Relaxed point defects in Y3BiO6 (R-3)

Each is one defect in a periodic cell, named by the atoms that it adds and removes. Nearby atoms may have rearranged, and its site needn't be the most stable one. Unless it was free, the lattice is the bulk crystal's, which may come from another functional.

Bi in place of one O atom (Bi7O35Y18, charge +5), loosely relaxed in r2SCAN:
60
Lattice="4.843 -8.3884 0 -4.843 -8.3884 0 0 0 -11.4793" pbc="T T T"
Bi -0.047 -16.661 -11.445
Bi 1.039 -13.611 -11.38
O -1.101 -12.936 -10.876
O 1.98 -11.76 -10.739
O -0.935 -9.273 -10.722
Y 0.836 -7.797 -10.154
Y 1.339 -3.716 -10.19
O 0.582 -1.481 -10.238
O 3.115 -8.211 -9.995
O -3.768 -7.066 -9.56
Bi -0.137 -11.105 -9.47
O 1.706 -5.829 -9.522
Y 3.337 -10.287 -9.112
Y -2.474 -8.787 -9.057
O -0.561 -3.936 -9.087
Y -1.032 -14.603 -8.967
Y -2.219 -5.386 -8.856
O -0.888 -7.128 -8.834
O -2.222 -11.093 -8.495
O 1.217 -9.56 -8.53
O 0.594 -13.029 -8.344
Bi 0.466 -5.615 -7.538
O 3.632 -10.044 -6.957
O -2.8 -8.746 -6.876
O -1.107 -14.819 -6.822
O -1.743 -5.371 -6.642
Y 1.489 -9.31 -6.296
Y 0.733 -13.383 -6.181
Y -2.444 -10.938 -6.194
O 0.682 -7.212 -6.019
Bi 4.814 -8.435 -5.838
O 1.034 -4.336 -5.74
O 1.657 -11.452 -5.494
Y -1.468 -7.543 -5.489
O -0.635 -9.693 -5.388
Y -0.962 -3.355 -5.35
O -1.102 -12.543 -5.217
Y 2.432 -6.014 -5.03
O -3.538 -6.654 -4.795
O 0.756 -1.819 -4.72
O 2.751 -8.358 -4.565
Bi 0.034 -11.136 -3.902
O -1.172 -7.348 -3.232
O -0.957 -3.508 -3.152
O 2.577 -6.048 -2.798
Y -3.145 -6.571 -2.714
O -1.805 -10.821 -2.46
Y 0.81 -2.086 -2.536
Y 2.31 -8.227 -2.42
O 0.997 -9.915 -2.081
Bi 0.054 -5.614 -2.132
O 0.585 -12.99 -1.937
O -3.264 -8.493 -1.652
Y -1.672 -12.793 -1.544
Y 2.53 -11.445 -1.504
O 3.784 -9.6 -1.413
Y -0.997 -8.937 -1.443
O -1.863 -5.408 -1.121
O 0.689 -7.388 -0.902
O 1.084 -3.857 -0.942

Bi in place of one O atom (Bi7O35Y18, charge -1), relaxed in r2SCAN:
60
Lattice="4.843 -8.3884 0 -4.843 -8.3884 0 0 0 -11.4793" pbc="T T T"
O -1.169 -12.528 -10.85
O -1.01 -9.264 -10.702
O 2.213 -11.367 -10.616
O 3.077 -8.38 -10.482
Y -0.902 -14.584 -10.17
O -3.663 -7.083 -10.175
Y 0.869 -7.86 -10.122
Y -2.256 -5.228 -9.955
Y 1.498 -3.612 -10.046
O 1.692 -5.826 -9.93
O 0.633 -1.556 -9.626
Bi 0.06 -11.134 -9.501
O -1.034 -6.973 -9.098
O -0.555 -4 -9.016
Y 3.41 -10.206 -8.924
Y -2.502 -8.661 -8.926
O 0.94 -13.034 -8.574
O -1.986 -10.965 -8.384
O 1.242 -9.431 -8.368
Bi 0.237 -5.706 -7.632
Bi 3.512 -6.941 -7.443
O 3.718 -10.113 -6.661
O -2.826 -8.649 -6.697
O -1.622 -5.439 -6.36
Y 0.957 -13.389 -6.346
Y -2.341 -10.919 -6.186
Y 1.527 -9.168 -6.149
O 1.066 -4.332 -6.044
O 0.524 -7.132 -5.793
O 1.7 -11.46 -5.583
Bi 0.017 -0.051 -5.417
O -0.638 -9.61 -5.331
Y -0.913 -3.474 -5.306
O -1.019 -12.589 -5.238
Y -1.523 -7.474 -5.18
Y 2.23 -5.898 -4.942
O 0.924 -2.179 -4.664
O -3.555 -6.448 -4.566
O 2.634 -8.179 -4.327
Bi 0.132 -11.178 -3.871
O -0.959 -3.763 -3.07
O -1.189 -7.11 -2.968
O 2.098 -5.783 -2.79
O -1.685 -10.907 -2.471
Y 0.876 -2.239 -2.541
Y -3.371 -6.401 -2.35
O 0.618 -12.741 -2.174
Y 2.423 -8.053 -2.14
O 1.018 -9.828 -2.037
O -3.181 -8.595 -1.909
Bi -0.066 -5.541 -1.771
O 3.795 -9.749 -1.694
Y -1.5 -12.884 -1.487
Y -0.976 -8.958 -1.435
Y 2.368 -11.474 -1.337
O -0.638 -15.118 -1.077
O 0.654 -7.492 -0.795
O 1.201 -3.611 -0.762
O -2.073 -5.352 -0.719
Bi -4.646 -8.713 -0.06

Bi in place of one O atom (Bi7O35Y18, charge -3), loosely relaxed in r2SCAN:
60
Lattice="4.843 -8.3884 0 -4.843 -8.3884 0 0 0 -11.4793" pbc="T T T"
O -1.049 -8.995 -10.777
O -1.386 -12.599 -10.732
O 1.855 -11.562 -10.688
Y 0.893 -7.749 -10.057
Y 1.38 -3.6 -10.105
Y -2.467 -5.331 -9.989
Bi -0.123 -11.131 -9.622
O 1.609 -5.728 -9.503
O 0.556 -1.544 -9.366
O 2.955 -8.122 -9.336
O -0.783 -4.024 -9.236
Y -1.008 -14.573 -9.078
Y 3.196 -10.291 -8.979
O -0.925 -6.906 -8.981
Y -2.51 -8.666 -8.939
O -3.685 -6.91 -8.939
O 0.682 -12.813 -8.495
O 1.015 -9.54 -8.366
O -2.145 -11.172 -8.31
Bi 0.12 -5.473 -7.687
O -0.99 -14.723 -6.82
O 3.593 -10.058 -6.799
O -2.693 -8.735 -6.73
Y 0.89 -13.423 -6.394
Y 1.452 -9.259 -6.27
O -1.668 -5.351 -6.331
O 0.663 -7.159 -6.169
Y -2.355 -10.927 -6.146
Bi -0.003 -0.015 -5.841
O 1.062 -4.272 -5.674
O 1.662 -11.463 -5.649
O -0.598 -9.618 -5.297
Y -1.404 -7.481 -5.34
O -0.969 -12.515 -5.213
Y -1.007 -3.42 -5.201
Y 2.419 -5.941 -5.146
O -3.52 -6.616 -4.758
O 0.737 -1.852 -4.737
O 2.759 -8.204 -4.621
Bi 0.219 -11.19 -3.832
O -1.585 -4.252 -3.259
O -0.803 -7.148 -3.227
O 2.42 -5.873 -2.937
Y -2.956 -6.217 -2.665
Y -3.686 -10.324 -2.585
O -1.53 -10.874 -2.421
O -2.845 -8.436 -2.353
Y 2.532 -8.134 -2.383
O 3.811 -9.97 -2.321
O 0.645 -12.749 -2.121
O 1.09 -9.783 -2.015
Bi 0.142 -5.505 -1.976
Y -0.857 -8.807 -1.48
Y -1.508 -12.861 -1.423
Y 2.408 -11.525 -1.373
O 1.276 -3.75 -0.94
O 0.84 -7.333 -0.824
O -1.709 -5.38 -0.7
Bi -0.034 -15.246 -0.446
Bi -0.185 -1.192 -0.047

Bi in place of one O atom (Bi7O35Y18, charge +2, atomic moments summing to 0.8 μB), loosely relaxed in r2SCAN:
60
Lattice="4.843 -8.3884 0 -4.843 -8.3884 0 0 0 -11.4793" pbc="T T T"
Bi 0.101 -0.303 -11.45
O -1.121 -12.407 -10.86
O 2.225 -11.269 -10.655
O -0.852 -9.303 -10.641
O -3.531 -7.138 -10.286
Y -0.623 -14.405 -10.157
Y 0.994 -7.809 -10.088
Y -2.175 -5.205 -10.026
Y 1.548 -3.595 -10.028
O 3.27 -8.147 -9.898
O 1.863 -5.779 -9.726
O 0.699 -1.545 -9.615
Bi 0.094 -11.058 -9.492
O -0.936 -6.908 -9.115
Y -2.399 -8.656 -8.991
O -0.549 -3.984 -9.009
Y 3.436 -10.232 -8.905
O 0.948 -13.204 -8.687
O -1.951 -10.943 -8.383
O 1.283 -9.343 -8.321
Bi 0.135 -5.627 -7.589
Bi 3.297 -6.658 -7.539
O -2.84 -8.635 -6.763
O 3.644 -10.018 -6.68
Y 1.064 -13.416 -6.435
Y -2.407 -10.874 -6.269
O -1.613 -5.393 -6.245
Y 1.444 -9.215 -6.106
O -1.137 -13.286 -6
O 0.995 -4.187 -5.881
O 0.453 -7.197 -5.783
Bi -0.002 -0.006 -5.563
O 1.632 -11.491 -5.49
O -0.703 -9.706 -5.312
Y -0.96 -3.384 -5.205
Y -1.561 -7.537 -5.117
Y 2.025 -5.934 -4.912
O 0.802 -1.842 -4.63
O 2.731 -8.125 -4.461
O -3.6 -6.568 -4.55
Bi -0.044 -11.336 -3.867
O -0.844 -3.822 -3.014
O -1.23 -7.183 -2.906
O 2.071 -5.79 -2.797
O 0.945 -9.939 -2.529
Y 0.855 -2.22 -2.453
O -1.741 -10.909 -2.414
Y 2.444 -8.069 -2.276
Y -3.403 -6.45 -2.289
O 0.598 -12.749 -2.169
O 3.717 -9.755 -1.736
O -3.185 -8.627 -1.655
Bi -0.062 -5.575 -1.745
Y -1.549 -12.913 -1.44
Y 2.341 -11.498 -1.39
Y -0.946 -8.995 -1.425
O -0.686 -15.094 -1.008
O 0.827 -7.691 -0.801
O -2.086 -5.298 -0.758
O 1.164 -3.692 -0.738

Bi in place of one O atom (Bi7O35Y18, charge +4, atomic moments summing to 0.8 μB), loosely relaxed in r2SCAN:
60
Lattice="4.843 -8.3884 0 -4.843 -8.3884 0 0 0 -11.4793" pbc="T T T"
Bi 0.103 -0.31 -11.469
O -1.127 -12.396 -10.828
O 2.194 -11.307 -10.635
O -0.783 -9.316 -10.627
O -3.468 -7.154 -10.312
Y -0.518 -14.388 -10.2
Y 0.943 -7.851 -10.113
Y -2.159 -5.211 -10.055
Y 1.575 -3.562 -9.962
O 3.262 -8.12 -9.876
O 0.716 -1.55 -9.608
Bi 0.089 -11.076 -9.44
O 2.115 -5.784 -9.311
O -0.866 -6.867 -9.132
Y -2.367 -8.626 -9.003
O -0.522 -4.001 -9.017
Y 3.441 -10.282 -8.929
O 0.903 -13.324 -8.676
O -1.943 -10.888 -8.354
O 1.294 -9.287 -8.323
Bi 3.074 -6.988 -7.738
Bi 0.09 -5.578 -7.535
O -2.824 -8.527 -6.782
O 3.596 -9.996 -6.724
Y 1.037 -13.447 -6.429
O -1.15 -13.749 -6.266
Y -2.498 -10.701 -6.272
O -1.615 -5.366 -6.216
Y 1.396 -9.278 -6.084
O 0.51 -7.188 -5.798
O 1.021 -4.092 -5.815
Bi -0.004 -16.7 -5.56
O 1.578 -11.509 -5.486
O -0.743 -9.688 -5.299
Y -0.994 -3.327 -5.195
Y -1.529 -7.506 -5.095
Y 2.052 -5.882 -4.919
O 0.719 -1.66 -4.603
O 2.779 -8.097 -4.534
O -3.618 -6.638 -4.529
Bi -0.111 -11.36 -3.871
O -0.835 -3.781 -3.021
O -1.233 -7.189 -2.9
O 2.115 -5.8 -2.801
O 0.921 -9.94 -2.616
O -1.757 -10.907 -2.42
Y 0.845 -2.225 -2.442
Y 2.418 -8.076 -2.326
Y -3.395 -6.448 -2.27
O 0.597 -12.727 -2.211
Bi -0.058 -5.555 -1.77
O 3.702 -9.728 -1.733
O -3.191 -8.637 -1.625
Y -1.55 -12.91 -1.428
Y 2.331 -11.486 -1.402
Y -0.95 -8.995 -1.446
O -0.646 -15.059 -0.969
O 0.838 -7.674 -0.805
O -2.076 -5.274 -0.779
O 1.178 -3.73 -0.688

Bi in place of one O atom (Bi7O35Y18, charge -2, atomic moments summing to 0.8 μB), loosely relaxed in r2SCAN:
60
Lattice="4.843 -8.3884 0 -4.843 -8.3884 0 0 0 -11.4793" pbc="T T T"
Bi -0.434 -1.054 -11.446
O -1 -9.109 -10.768
O -1.38 -12.589 -10.73
O 1.879 -11.553 -10.679
Y 0.918 -7.818 -10.056
Y 1.399 -3.632 -10.052
Y -2.447 -5.376 -10.014
Bi -0.101 -11.165 -9.593
O 3.065 -8.249 -9.482
O 1.676 -5.811 -9.454
O 0.573 -1.595 -9.447
O -0.76 -4.06 -9.247
Y -0.941 -14.642 -9.098
O -3.682 -7.009 -9.144
O -0.924 -6.952 -9.031
Y 3.214 -10.386 -8.888
Y -2.479 -8.715 -8.948
O 0.727 -12.904 -8.496
O 1.083 -9.533 -8.35
O -2.141 -11.143 -8.309
Bi 0.121 -5.526 -7.694
O -0.936 -14.804 -6.836
O 3.618 -10.066 -6.762
O -2.719 -8.704 -6.73
Y 0.897 -13.41 -6.37
O -1.668 -5.354 -6.32
Y 1.461 -9.257 -6.238
O 0.668 -7.164 -6.162
Y -2.367 -10.917 -6.143
Bi -4.832 -8.385 -5.774
O 1.059 -4.272 -5.778
O 1.683 -11.456 -5.604
O -0.979 -12.525 -5.272
O -0.605 -9.602 -5.304
Y -1.392 -7.468 -5.328
Y 2.416 -5.915 -5.172
Y -0.977 -3.433 -5.191
O -3.513 -6.611 -4.748
O 0.769 -1.898 -4.682
O 2.738 -8.157 -4.625
Bi 0.182 -11.182 -3.841
O -0.769 -7.089 -3.205
O -1.518 -4.233 -3.212
O 2.352 -5.789 -2.95
Y -2.936 -6.185 -2.677
Y -3.738 -10.25 -2.542
O -1.575 -10.821 -2.433
Y 2.456 -8.09 -2.433
O 3.77 -9.911 -2.279
O -2.837 -8.386 -2.268
O 0.623 -12.72 -2.117
O 1.063 -9.781 -2.085
Bi 0.122 -5.479 -1.931
Y -0.853 -8.798 -1.467
Y -1.559 -12.758 -1.423
Y 2.379 -11.512 -1.376
O 1.23 -3.559 -0.859
O 0.833 -7.35 -0.799
O -1.764 -5.4 -0.705
Bi -0.096 -15.182 -0.56

Bi in place of one Y atom (Bi7O36Y17, charge +2), loosely relaxed in r2SCAN:
60
Lattice="4.843 -8.3884 0 -4.843 -8.3884 0 0 0 -11.4793" pbc="T T T"
Bi -4.839 -8.392 -11.436
O -1.193 -12.798 -10.788
O 2.054 -11.351 -10.727
O -0.888 -9.312 -10.71
Y 0.89 -7.854 -10.087
Y -2.392 -5.26 -10.069
Y 1.483 -3.646 -10.1
O 3.135 -8.18 -9.888
O -3.762 -7.061 -9.894
O 0.632 -1.561 -9.873
Bi 0.01 -11.186 -9.553
O 1.621 -5.822 -9.344
O -0.632 -4.016 -9.274
O -1.044 -6.939 -9.213
Bi -0.956 -14.535 -9.059
Y 3.348 -10.329 -9.046
Y -2.435 -8.721 -9.042
O 1.02 -12.977 -8.374
O -2.071 -11.012 -8.401
O 1.181 -9.481 -8.408
Bi -0.002 -5.582 -7.704
O -0.889 -14.754 -6.763
O 3.541 -10.187 -6.822
O -2.631 -8.628 -6.808
Y 0.931 -13.426 -6.219
Y -2.389 -10.855 -6.21
Y 1.503 -9.271 -6.228
O 0.648 -7.202 -6.066
O -1.694 -5.335 -6.045
O 1.094 -4.227 -6.03
Bi -4.837 -8.39 -5.781
O -0.982 -12.466 -5.186
O 1.629 -11.406 -5.166
O -0.593 -9.668 -5.188
Y -1.452 -7.454 -5.213
Y 2.337 -5.92 -5.199
Y -0.868 -3.394 -5.209
O 2.844 -8.171 -4.63
O -3.637 -6.776 -4.636
O 0.811 -1.835 -4.639
Bi -0.002 -11.179 -3.83
O -1.185 -7.214 -3.002
O 1.98 -5.817 -3.007
O -0.812 -3.766 -3.006
O 0.614 -12.693 -2.485
O -1.624 -10.95 -2.497
O 0.995 -9.902 -2.468
Y 2.496 -8.054 -2.429
Y -3.382 -6.525 -2.435
Y 0.875 -2.195 -2.443
Bi -0.009 -5.593 -1.845
O -0.64 -15.152 -1.599
O 3.758 -9.75 -1.607
O -3.128 -8.648 -1.589
Y -1.496 -13.076 -1.467
Y 2.39 -11.516 -1.43
Y -0.91 -8.95 -1.426
O 0.892 -7.635 -0.834
O -2.213 -5.351 -0.832
O 1.294 -3.779 -0.846
